Relaxed structures: Pnnm FeP2(010) on Fddd RuAl2(111)

5 cells of FeP2(010) on 3 of RuAl2(111), with [10-2] along [2-1-1]; the film is strained by +3.7% and −3.1% in the plane and +0.2% along its normal. The learned potential PET-MAD placed the film on the substrate, for up to three pairs of terminations. DFT then relaxed up to 6 Å on each side of the interface, with the rest of the substrate held and the rest of the film rigid, and the same atoms of each slab alone.

The interface (72 Al, 40 Fe, 80 P and 36 Ru atoms), relaxed in r2SCAN+rVV10:
228
Lattice="5.8172 4.8304 0 -8.0516 4.8304 0 0 0 57.6" pbc="T T F"
Al -1.94 2.941 6.931
Al 2.683 2.941 6.931
Al -0.745 7.772 6.931
Al -4.057 5.03 7.552
Al 0.566 5.03 7.552
Al 5.189 5.03 7.552
Ru 0.337 2.543 7.981
Ru -3.092 7.374 7.981
Ru 1.531 7.374 7.981
Ru -6.568 4.467 8.951
Ru -1.945 4.467 8.951
Ru 2.678 4.467 8.951
Al -1.963 1.862 9.201
Al -5.391 6.693 9.201
Al -0.768 6.693 9.201
Al -4.292 3.951 10.055
Al 0.331 3.951 10.055
Al -3.098 8.782 10.055
Al 0.369 1.378 10.425
Al -3.06 6.208 10.425
Al 1.563 6.208 10.425
Al -1.951 3.358 11.327
Al 2.672 3.358 11.327
Al -0.757 8.188 11.327
Ru -5.429 5.637 11.663
Ru -0.806 5.637 11.663
Ru 3.817 5.637 11.663
Ru -4.315 2.799 12.556
Ru 0.308 2.799 12.556
Ru -3.12 7.629 12.556
Al 0.254 0.249 12.847
Al -3.175 5.08 12.847
Al 1.448 5.08 12.847
Al -2.058 2.241 13.766
Al 2.565 2.241 13.766
Al -0.863 7.071 13.766
Al -5.455 4.5 14.103
Al -0.832 4.5 14.103
Al 3.791 4.501 14.103
Al 0.285 1.661 15.022
Al -3.143 6.492 15.022
Al 1.48 6.492 15.022
Ru -3.198 3.943 15.313
Ru 1.425 3.943 15.313
Ru -2.003 8.773 15.313
Ru -5.509 5.934 16.231
Ru -0.886 5.934 16.231
Ru 3.737 5.934 16.231
Al -5.563 3.384 16.522
Al -0.941 3.385 16.522
Al 3.682 3.385 16.522
Al 0.177 0.545 17.441
Al -3.252 5.376 17.441
Al 1.371 5.376 17.441
Al -3.22 2.805 17.778
Al 1.403 2.805 17.778
Al -2.026 7.636 17.778
Al -5.532 4.796 18.697
Al -0.909 4.796 18.697
Al 3.714 4.797 18.697
Ru -0.963 2.247 18.987
Ru -4.392 7.078 18.987
Ru 0.231 7.078 18.987
Ru -3.275 4.239 19.906
Ru 1.348 4.239 19.906
Ru -2.08 9.069 19.906
Al 1.294 1.689 20.197
Al -2.135 6.519 20.197
Al 2.488 6.52 20.197
Al -5.641 3.68 21.116
Al -1.018 3.68 21.116
Al 3.605 3.68 21.116
Al -0.986 1.11 21.453
Al -4.414 5.94 21.453
Al 0.209 5.94 21.453
Al -3.297 3.101 22.371
Al 1.326 3.101 22.371
Al -2.103 7.932 22.371
Ru -6.78 5.382 22.662
Ru -2.157 5.382 22.662
Ru 2.465 5.382 22.662
Ru -1.044 2.54 23.556
Ru -4.453 7.373 23.56
Ru 0.15 7.368 23.574
Al -4.522 4.836 23.882
Al 0.088 4.842 23.895
Al 4.73 4.844 23.884
Al 1.22 1.946 24.773
Al -2.215 6.807 24.762
Al 2.41 6.769 24.782
Al -6.792 4.207 25.129
Al -2.186 4.2 25.138
Al 2.432 4.207 25.083
Al -1.058 1.412 26.103
Al -4.481 6.237 26.096
Al 0.101 6.26 26.146
Ru -4.491 3.682 26.227
Ru 0.077 3.688 26.209
Ru -3.306 8.523 26.236
Ru -6.735 5.741 27.213
Ru 2.35 5.644 27.29
Al -2.309 3.1 27.635
Al 2.351 3.185 27.569
Ru -2.232 5.639 27.574
Al -1.142 8.152 27.747
Al -4.665 4.6 28.431
Al 0.116 4.556 28.423
Al 4.604 4.685 28.446
P 1.44 1.737 29.446
P 1.852 6.535 29.437
P -1.086 6.487 29.625
P -3.594 6.562 29.558
P -1.123 1.876 29.666
Fe 3.007 3.307 30.258
Fe 0.401 8.063 30.289
Fe -2.546 3.351 30.354
Fe -2.292 8.157 30.386
Fe 0.247 3.349 30.466
P -6.644 4.908 31.019
P -3.916 4.881 31.046
P 1.684 4.937 31.016
P -1.113 4.876 31.144
P 4.419 4.888 31.088
P 2.909 2.494 32.341
P -2.641 2.509 32.386
P -2.373 7.347 32.43
P 0.407 7.323 32.379
P 0.161 2.517 32.455
Fe -1.316 0.916 33.148
Fe -6.588 5.74 33.127
Fe -3.835 5.748 33.125
Fe 1.739 5.76 33.123
Fe -1.056 5.748 33.154
P 3.04 4.153 33.846
P -5.281 4.15 33.865
P -2.51 4.162 33.871
P 0.284 4.173 33.909
P -2.228 8.998 33.891
P -1.257 1.736 35.21
P 1.516 1.736 35.21
P -3.761 6.566 35.21
P -0.988 6.566 35.21
P 1.786 6.566 35.21
Fe -5.339 3.329 35.952
Fe -2.565 3.329 35.952
Fe 0.209 3.329 35.952
Fe 2.982 3.329 35.952
Fe -2.295 8.159 35.952
P -6.647 4.921 36.696
P -3.873 4.921 36.696
P -1.099 4.921 36.696
P 1.675 4.921 36.696
P 4.448 4.921 36.696
P -2.619 2.506 38.026
P 0.154 2.506 38.026
P 2.928 2.506 38.026
P -2.35 7.336 38.026
P 0.424 7.336 38.026
Fe -1.313 0.913 38.77
Fe -6.591 5.744 38.77
Fe -3.817 5.744 38.77
Fe -1.044 5.744 38.77
Fe 1.73 5.744 38.77
P -5.284 4.151 39.512
P -2.51 4.151 39.512
P 0.264 4.151 39.512
P 3.038 4.151 39.512
P -2.24 8.982 39.512
P -1.257 1.736 40.844
P 1.516 1.736 40.844
P -3.761 6.566 40.844
P -0.988 6.566 40.844
P 1.786 6.566 40.844
Fe -5.339 3.329 41.586
Fe -2.565 3.329 41.586
Fe 0.209 3.329 41.586
Fe 2.982 3.329 41.586
Fe -2.295 8.159 41.586
P -6.647 4.921 42.33
P -3.873 4.921 42.33
P -1.099 4.921 42.33
P 1.675 4.921 42.33
P 4.448 4.921 42.33
P -2.619 2.506 43.66
P 0.154 2.506 43.66
P 2.928 2.506 43.66
P -2.35 7.336 43.66
P 0.424 7.336 43.66
Fe -1.313 0.913 44.404
Fe -6.591 5.744 44.404
Fe -3.817 5.744 44.404
Fe -1.044 5.744 44.404
Fe 1.73 5.744 44.404
P -5.284 4.151 45.146
P -2.51 4.151 45.146
P 0.264 4.151 45.146
P 3.038 4.151 45.146
P -2.24 8.982 45.146
P -1.256 1.748 46.461
P 1.518 1.748 46.461
P -3.76 6.578 46.461
P -0.986 6.578 46.461
P 1.787 6.578 46.461
Fe -5.34 3.325 47.196
Fe -2.566 3.325 47.196
Fe 0.207 3.325 47.196
Fe 2.981 3.325 47.196
Fe -2.297 8.155 47.196
P -6.654 4.911 47.928
P -3.88 4.911 47.928
P -1.107 4.911 47.928
P 1.667 4.911 47.928
P 4.441 4.911 47.928
P -2.614 2.451 49.279
P 0.16 2.451 49.279
P 2.933 2.451 49.279
P -2.345 7.281 49.279
P 0.429 7.281 49.279
Fe -1.297 0.834 49.911
Fe -6.575 5.664 49.911
Fe -3.801 5.664 49.911
Fe -1.027 5.664 49.911
Fe 1.747 5.664 49.911
P -5.215 4.115 50.758
P -2.441 4.115 50.758
P 0.333 4.115 50.758
P 3.107 4.115 50.758
P -2.171 8.946 50.758

The strained slab of Pnnm FeP2(010) alone (40 Fe and 80 P atoms), relaxed in r2SCAN+rVV10:
120
Lattice="5.8172 4.8304 0 -8.0516 4.8304 0 0 0 34.56" pbc="T T F"
P -1.207 1.678 6.601
P 1.569 1.679 6.602
P -3.712 6.508 6.603
P -0.936 6.509 6.6
P 1.837 6.508 6.603
Fe -5.346 3.221 7.528
Fe -2.571 3.222 7.528
Fe 0.202 3.221 7.528
Fe 2.976 3.222 7.528
Fe -2.302 8.051 7.527
P -6.65 4.88 8.128
P -3.876 4.88 8.127
P -1.101 4.881 8.128
P 1.671 4.88 8.128
P 4.446 4.88 8.127
P -2.636 2.453 9.506
P 0.138 2.453 9.506
P 2.911 2.453 9.506
P -2.366 7.283 9.506
P 0.407 7.283 9.507
Fe -1.318 0.868 10.239
Fe -6.596 5.699 10.239
Fe -3.822 5.699 10.239
Fe -1.048 5.699 10.239
Fe 1.726 5.7 10.239
P -5.275 4.115 10.977
P -2.502 4.115 10.977
P 0.273 4.115 10.977
P 3.046 4.115 10.977
P -2.232 8.945 10.977
P -1.258 1.686 12.313
P 1.516 1.686 12.313
P -3.762 6.516 12.313
P -0.988 6.516 12.313
P 1.785 6.516 12.313
Fe -5.339 3.279 13.056
Fe -2.566 3.279 13.056
Fe 0.208 3.279 13.056
Fe 2.982 3.279 13.056
Fe -2.296 8.109 13.056
P -6.647 4.871 13.799
P -3.873 4.871 13.799
P -1.1 4.871 13.799
P 1.674 4.871 13.799
P 4.448 4.871 13.799
P -2.62 2.456 15.129
P 0.154 2.456 15.129
P 2.927 2.456 15.129
P -2.35 7.286 15.129
P 0.423 7.286 15.129
Fe -1.314 0.863 15.873
Fe -6.592 5.694 15.873
Fe -3.818 5.694 15.873
Fe -1.044 5.694 15.873
Fe 1.73 5.694 15.873
P -5.284 4.101 16.615
P -2.51 4.101 16.615
P 0.263 4.101 16.615
P 3.037 4.101 16.615
P -2.241 8.932 16.615
P -1.258 1.686 17.947
P 1.516 1.686 17.947
P -3.762 6.516 17.947
P -0.988 6.516 17.947
P 1.785 6.516 17.947
Fe -5.339 3.279 18.689
Fe -2.566 3.279 18.689
Fe 0.208 3.279 18.689
Fe 2.982 3.279 18.689
Fe -2.296 8.109 18.689
P -6.647 4.871 19.433
P -3.873 4.871 19.433
P -1.1 4.871 19.433
P 1.674 4.871 19.433
P 4.448 4.871 19.433
P -2.62 2.456 20.763
P 0.154 2.456 20.763
P 2.927 2.456 20.763
P -2.35 7.286 20.763
P 0.423 7.286 20.763
Fe -1.314 0.863 21.507
Fe -6.592 5.694 21.507
Fe -3.818 5.694 21.507
Fe -1.044 5.694 21.507
Fe 1.73 5.694 21.507
P -5.284 4.101 22.249
P -2.51 4.101 22.249
P 0.263 4.101 22.249
P 3.037 4.101 22.249
P -2.241 8.932 22.249
P -1.257 1.698 23.564
P 1.517 1.698 23.564
P -3.761 6.528 23.564
P -0.987 6.528 23.564
P 1.787 6.528 23.564
Fe -5.341 3.275 24.299
Fe -2.567 3.275 24.299
Fe 0.207 3.275 24.299
Fe 2.981 3.275 24.299
Fe -2.297 8.105 24.299
P -6.655 4.861 25.031
P -3.881 4.861 25.031
P -1.107 4.861 25.031
P 1.666 4.861 25.031
P 4.44 4.861 25.031
P -2.615 2.401 26.382
P 0.159 2.401 26.382
P -5.119 7.231 26.382
P -2.345 7.231 26.382
P 0.429 7.231 26.382
Fe -1.297 0.783 27.015
Fe -6.575 5.614 27.015
Fe -3.801 5.614 27.015
Fe -1.028 5.614 27.015
Fe 1.746 5.614 27.015
P -5.215 4.065 27.861
P -2.441 4.065 27.861
P 0.332 4.065 27.861
P 3.106 4.065 27.861
P -2.172 8.896 27.861
